Relaxed crystal structures

Zr6Cu17Al7 (Fm-3m), relaxed in r2SCAN:
{"group": "Fm-3m", "cell": {"a": 11.984}, "sites": [["Zr", "24e", 0.2186, 0, 0], ["Cu", "4a", 0, 0, 0], ["Cu", "32f", 0.1711, 0.1711, 0.1711], ["Cu", "32f", 0.3788, 0.3788, 0.3788], ["Al", "4b", 0.5, 0.5, 0.5], ["Al", "24d", 0, 0.25, 0.25]]}

Sc6Cu17Al7 (Fm-3m), relaxed in r2SCAN:
{"group": "Fm-3m", "cell": {"a": 11.978}, "sites": [["Sc", "24e", 0.22, 0, 0], ["Cu", "4a", 0, 0, 0], ["Cu", "32f", 0.1713, 0.1713, 0.1713], ["Cu", "32f", 0.3783, 0.3783, 0.3783], ["Al", "4b", 0.5, 0.5, 0.5], ["Al", "24d", 0, 0.25, 0.25]]}

NiCu5Al4 (R-3m), relaxed in r2SCAN:
{"group": "R-3m", "cell": {"a": 4.112, "c": 25.204}, "sites": [["Cu", "3a", 0, 0, 0], ["Cu", "6c", 0, 0, 0.0995], ["Cu", "6c", 0, 0, 0.3001], ["Ni", "3b", 0, 0, 0.5], ["Al", "6c", 0, 0, 0.1988], ["Al", "6c", 0, 0, 0.3992]]}

NiCu7Al6 (R-3m), relaxed in r2SCAN:
{"group": "R-3m", "cell": {"a": 4.128, "c": 35.455}, "sites": [["Cu", "3a", 0, 0, 0], ["Cu", "6c", 0, 0, 0.0709], ["Cu", "6c", 0, 0, 0.2148], ["Cu", "6c", 0, 0, 0.3583], ["Ni", "3b", 0, 0, 0.5], ["Al", "6c", 0, 0, 0.1439], ["Al", "6c", 0, 0, 0.2881], ["Al", "6c", 0, 0, 0.4296]]}

CoCu7Al6 (R-3m), relaxed in r2SCAN:
{"group": "R-3m", "cell": {"a": 4.116, "c": 35.482}, "sites": [["Cu", "3a", 0, 0, 0], ["Cu", "6c", 0, 0, 0.0703], ["Cu", "6c", 0, 0, 0.2142], ["Cu", "6c", 0, 0, 0.3584], ["Co", "3b", 0, 0, 0.5], ["Al", "6c", 0, 0, 0.1444], ["Al", "6c", 0, 0, 0.2877], ["Al", "6c", 0, 0, 0.4304]]}

RhCu7Al6 (R-3m), relaxed in r2SCAN:
{"group": "R-3m", "cell": {"a": 4.152, "c": 35.811}, "sites": [["Cu", "3a", 0, 0, 0], ["Cu", "6c", 0, 0, 0.0697], ["Cu", "6c", 0, 0, 0.2153], ["Cu", "6c", 0, 0, 0.3578], ["Rh", "3b", 0, 0, 0.5], ["Al", "6c", 0, 0, 0.1426], ["Al", "6c", 0, 0, 0.288], ["Al", "6c", 0, 0, 0.4284]]}

RhCu9Al8 (P-3m1), relaxed in r2SCAN:
{"group": "P-3m1", "cell": {"a": 4.159, "c": 15.333}, "sites": [["Cu", "1a", 0, 0, 0], ["Rh", "1b", 0, 0, 0.5], ["Cu", "2d", "1/3", "2/3", 0.057], ["Al", "2d", "1/3", "2/3", 0.896], ["Cu", "2c", 0, 0, 0.1652], ["Al", "2d", "1/3", "2/3", 0.221], ["Cu", "2d", "1/3", "2/3", 0.7276], ["Al", "2c", 0, 0, 0.3329], ["Cu", "2d", "1/3", "2/3", 0.388], ["Al", "2d", "1/3", "2/3", 0.556]]}

RhCu9Al8 (P2/c), relaxed in r2SCAN:
{"group": "P2/c", "cell": {"a": 15.167, "b": 4.408, "c": 6.929, "beta": 94.46}, "sites": [["Rh", "2e", 0, 0.2193, 0.25], ["Cu", "2f", 0.5, 0.3187, 0.25], ["Cu", "4g", 0.1151, 0.198, 0.5909], ["Cu", "4g", 0.2279, 0.1923, 0.9242], ["Cu", "4g", 0.3358, 0.1848, 0.2575], ["Cu", "4g", 0.4438, 0.1764, 0.5874], ["Al", "4g", 0.0556, 0.2788, 0.9184], ["Al", "4g", 0.1679, 0.2943, 0.2568], ["Al", "4g", 0.2805, 0.3015, 0.591], ["Al", "4g", 0.3973, 0.3134, 0.9251]]}

RhCu9Al8 (R-3m), relaxed in r2SCAN:
{"group": "R-3m", "cell": {"a": 4.093, "c": 50.744}, "sites": [["Rh", "3a", 0, 0, 0], ["Al", "6c", 0, 0, 0.0488], ["Cu", "6c", 0, 0, 0.0985], ["Al", "6c", 0, 0, 0.1483], ["Cu", "6c", 0, 0, 0.1994], ["Al", "6c", 0, 0, 0.2497], ["Al", "6c", 0, 0, 0.3506], ["Cu", "6c", 0, 0, 0.4014], ["Cu", "6c", 0, 0, 0.4509], ["Cu", "3b", 0, 0, 0.5]]}

RhCu7Al6 (R3m), relaxed in r2SCAN:
{"group": "R3m", "cell": {"a": 4.155, "c": 35.779}, "sites": [["Cu", "3a", 0, 0, 0], ["Cu", "3a", 0, 0, 0.0708], ["Al", "3a", 0, 0, 0.1428], ["Rh", "3a", 0, 0, 0.214], ["Al", "3a", 0, 0, 0.2873], ["Cu", "3a", 0, 0, 0.357], ["Al", "3a", 0, 0, 0.4278], ["Cu", "3a", 0, 0, 0.4997], ["Al", "3a", 0, 0, 0.5719], ["Cu", "3a", 0, 0, 0.6428], ["Al", "3a", 0, 0, 0.7114], ["Cu", "3a", 0, 0, 0.7835], ["Al", "3a", 0, 0, 0.8575], ["Cu", "3a", 0, 0, 0.9295]]}

RhCu7Al6 (P3m1), relaxed in r2SCAN:
{"group": "P3m1", "cell": {"a": 4.125, "c": 12.636}, "sites": [["Rh", "1a", 0, 0, 0], ["Al", "1b", "1/3", "2/3", 0.081], ["Al", "1a", 0, 0, 0.1983], ["Cu", "1b", "1/3", "2/3", 0.2769], ["Al", "1c", "2/3", "1/3", 0.3409], ["Cu", "1a", 0, 0, 0.3976], ["Cu", "1b", "1/3", "2/3", 0.4725], ["Cu", "1c", "2/3", "1/3", 0.5382], ["Cu", "1a", 0, 0, 0.5974], ["Al", "1b", "1/3", "2/3", 0.6664], ["Cu", "1c", "2/3", "1/3", 0.7354], ["Al", "1a", 0, 0, 0.7999], ["Cu", "1b", "1/3", "2/3", 0.874], ["Al", "1c", "2/3", "1/3", 0.9509]]}
